Relaxed structures: GaTe

A uniaxial stress strained GaTe along [111]. Positive strain is tensile. The atoms and the rest of the lattice relaxed, so that the only stress is the imposed one.

GaTe (Fm-3m), relaxed in rMS-RPBEl (VASP):
{"group": "Fm-3m", "cell": {"a": 5.855}, "sites": [["Ga", "4a", 0, 0, 0], ["Te", "4b", 0, 0, 0.5]]}

GaTe (Fm-3m), relaxed in revTPSS (VASP):
{"group": "Fm-3m", "cell": {"a": 5.815}, "sites": [["Ga", "4a", 0, 0, 0], ["Te", "4b", 0, 0, 0.5]]}

GaTe (Fm-3m), relaxed in HISS+SOC (our DFT code):
{"group": "Fm-3m", "cell": {"a": 5.848}, "sites": [["Ga", "4a", 0, 0, 0], ["Te", "4b", 0, 0, 0.5]]}

GaTe (Fm-3m), -1% uniaxial strain along [111], relaxed in r2SCAN (our DFT code):
{"group": "R-3m", "cell": {"a": 4.157, "c": 10.049}, "sites": [["Ga", "3a", 0, 0, 0], ["Te", "3b", 0, 0, 0.5]]}

GaTe (Fm-3m), -1% uniaxial strain along [111], relaxed in PBEsol (our DFT code):
{"group": "R-3m", "cell": {"a": 4.117, "c": 9.947}, "sites": [["Ga", "3a", 0, 0, 0], ["Te", "3b", 0, 0, 0.5]]}

GaTe (Fm-3m), -1% uniaxial strain along [111], relaxed in rMS-RPBEl (VASP):
{"group": "R-3m", "cell": {"a": 4.158, "c": 10.04}, "sites": [["Ga", "3a", 0, 0, 0], ["Te", "3b", 0, 0, 0.5]]}

GaTe (Fm-3m), -1% uniaxial strain along [111], relaxed in revTPSS (VASP):
{"group": "R-3m", "cell": {"a": 4.128, "c": 9.969}, "sites": [["Ga", "3a", 0, 0, 0], ["Te", "3b", 0, 0, 0.5]]}

GaTe (Fm-3m), -1% uniaxial strain along [111], relaxed in HSE06 (our DFT code):
{"group": "R-3m", "cell": {"a": 4.165, "c": 10.045}, "sites": [["Ga", "3a", 0, 0, 0], ["Te", "3b", 0, 0, 0.5]]}

GaTe (Fm-3m), -1% uniaxial strain along [111], relaxed in HISS+SOC (our DFT code):
{"group": "R-3m", "cell": {"a": 4.157, "c": 10.027}, "sites": [["Ga", "3a", 0, 0, 0], ["Te", "3b", 0, 0, 0.5]]}

GaTe (Fm-3m), -1% uniaxial strain along [111], relaxed in LDA (SIESTA):
{"group": "R-3m", "cell": {"a": 4.11, "c": 9.931}, "sites": [["Ga", "3a", 0, 0, 0], ["Te", "3b", 0, 0, 0.5]]}

GaTe (Fm-3m), -2% uniaxial strain along [111], relaxed in r2SCAN (our DFT code):
{"group": "R-3m", "cell": {"a": 4.17, "c": 9.948}, "sites": [["Ga", "3a", 0, 0, 0], ["Te", "3b", 0, 0, 0.5]]}

GaTe (Fm-3m), -2% uniaxial strain along [111], relaxed in PBEsol (our DFT code):
{"group": "R-3m", "cell": {"a": 4.132, "c": 9.847}, "sites": [["Ga", "3a", 0, 0, 0], ["Te", "3b", 0, 0, 0.5]]}

GaTe (Fm-3m), -2% uniaxial strain along [111], relaxed in rMS-RPBEl (VASP):
{"group": "R-3m", "cell": {"a": 4.173, "c": 9.939}, "sites": [["Ga", "3a", 0, 0, 0], ["Te", "3b", 0, 0, 0.5]]}

GaTe (Fm-3m), -2% uniaxial strain along [111], relaxed in revTPSS (VASP):
{"group": "R-3m", "cell": {"a": 4.143, "c": 9.868}, "sites": [["Ga", "3a", 0, 0, 0], ["Te", "3b", 0, 0, 0.5]]}

GaTe (Fm-3m), -2% uniaxial strain along [111], relaxed in HSE06 (our DFT code):
{"group": "R-3m", "cell": {"a": 4.185, "c": 9.944}, "sites": [["Ga", "3a", 0, 0, 0], ["Te", "3b", 0, 0, 0.5]]}

GaTe (Fm-3m), -2% uniaxial strain along [111], relaxed in HISS+SOC (our DFT code):
{"group": "R-3m", "cell": {"a": 4.176, "c": 9.926}, "sites": [["Ga", "3a", 0, 0, 0], ["Te", "3b", 0, 0, 0.5]]}

GaTe (Fm-3m), -2% uniaxial strain along [111], relaxed in LDA (SIESTA):
{"group": "R-3m", "cell": {"a": 4.124, "c": 9.831}, "sites": [["Ga", "3a", 0, 0, 0], ["Te", "3b", 0, 0, 0.5]]}

GaTe (Fm-3m), -3% uniaxial strain along [111], relaxed in r2SCAN (our DFT code):
{"group": "R-3m", "cell": {"a": 4.182, "c": 9.846}, "sites": [["Ga", "3a", 0, 0, 0], ["Te", "3b", 0, 0, 0.5]]}

GaTe (Fm-3m), -3% uniaxial strain along [111], relaxed in PBEsol (our DFT code):
{"group": "R-3m", "cell": {"a": 4.146, "c": 9.746}, "sites": [["Ga", "3a", 0, 0, 0], ["Te", "3b", 0, 0, 0.5]]}

GaTe (Fm-3m), -3% uniaxial strain along [111], relaxed in optB88-vdW (VASP):
{"group": "R-3m", "cell": {"a": 4.236, "c": 9.971}, "sites": [["Ga", "3a", 0, 0, 0], ["Te", "3b", 0, 0, 0.5]]}

GaTe (Fm-3m), -3% uniaxial strain along [111], relaxed in rMS-RPBEl (VASP):
{"group": "R-3m", "cell": {"a": 4.187, "c": 9.838}, "sites": [["Ga", "3a", 0, 0, 0], ["Te", "3b", 0, 0, 0.5]]}

GaTe (Fm-3m), -3% uniaxial strain along [111], relaxed in revTPSS (VASP):
{"group": "R-3m", "cell": {"a": 4.157, "c": 9.768}, "sites": [["Ga", "3a", 0, 0, 0], ["Te", "3b", 0, 0, 0.5]]}

GaTe (Fm-3m), -3% uniaxial strain along [111], relaxed in HSE06 (our DFT code):
{"group": "R-3m", "cell": {"a": 4.203, "c": 9.842}, "sites": [["Ga", "3a", 0, 0, 0], ["Te", "3b", 0, 0, 0.5]]}

GaTe (Fm-3m), -3% uniaxial strain along [111], relaxed in HISS+SOC (our DFT code):
{"group": "R-3m", "cell": {"a": 4.193, "c": 9.825}, "sites": [["Ga", "3a", 0, 0, 0], ["Te", "3b", 0, 0, 0.5]]}

GaTe (Fm-3m), -3% uniaxial strain along [111], relaxed in LDA (SIESTA):
{"group": "R-3m", "cell": {"a": 4.138, "c": 9.73}, "sites": [["Ga", "3a", 0, 0, 0], ["Te", "3b", 0, 0, 0.5]]}

GaTe (Fm-3m), -3% uniaxial strain along [111], other dimensions held, relaxed in r2SCAN (our DFT code):
{"group": "R-3m", "cell": {"a": 4.144, "c": 9.846}, "sites": [["Ga", "3a", 0, 0, 0], ["Te", "3b", 0, 0, 0.5]]}

GaTe (Fm-3m), -3% uniaxial strain along [111], other dimensions held, relaxed in PBEsol (our DFT code):
{"group": "R-3m", "cell": {"a": 4.102, "c": 9.746}, "sites": [["Ga", "3a", 0, 0, 0], ["Te", "3b", 0, 0, 0.5]]}

GaTe (Fm-3m), -3% uniaxial strain along [111], other dimensions held, relaxed in rMS-RPBEl (VASP):
{"group": "R-3m", "cell": {"a": 4.14, "c": 9.838}, "sites": [["Ga", "3a", 0, 0, 0], ["Te", "3b", 0, 0, 0.5]]}

GaTe (Fm-3m), -3% uniaxial strain along [111], other dimensions held, relaxed in revTPSS (VASP):
{"group": "R-3m", "cell": {"a": 4.111, "c": 9.768}, "sites": [["Ga", "3a", 0, 0, 0], ["Te", "3b", 0, 0, 0.5]]}

GaTe (Fm-3m), -3% uniaxial strain along [111], other dimensions held, relaxed in HSE06 (our DFT code):
{"group": "R-3m", "cell": {"a": 4.142, "c": 9.842}, "sites": [["Ga", "3a", 0, 0, 0], ["Te", "3b", 0, 0, 0.5]]}

GaTe (Fm-3m), -3% uniaxial strain along [111], other dimensions held, relaxed in HISS+SOC (our DFT code):
{"group": "R-3m", "cell": {"a": 4.135, "c": 9.825}, "sites": [["Ga", "3a", 0, 0, 0], ["Te", "3b", 0, 0, 0.5]]}

GaTe (Fm-3m), -3% uniaxial strain along [111], other dimensions held, relaxed in LDA (SIESTA):
{"group": "R-3m", "cell": {"a": 4.095, "c": 9.73}, "sites": [["Ga", "3a", 0, 0, 0], ["Te", "3b", 0, 0, 0.5]]}
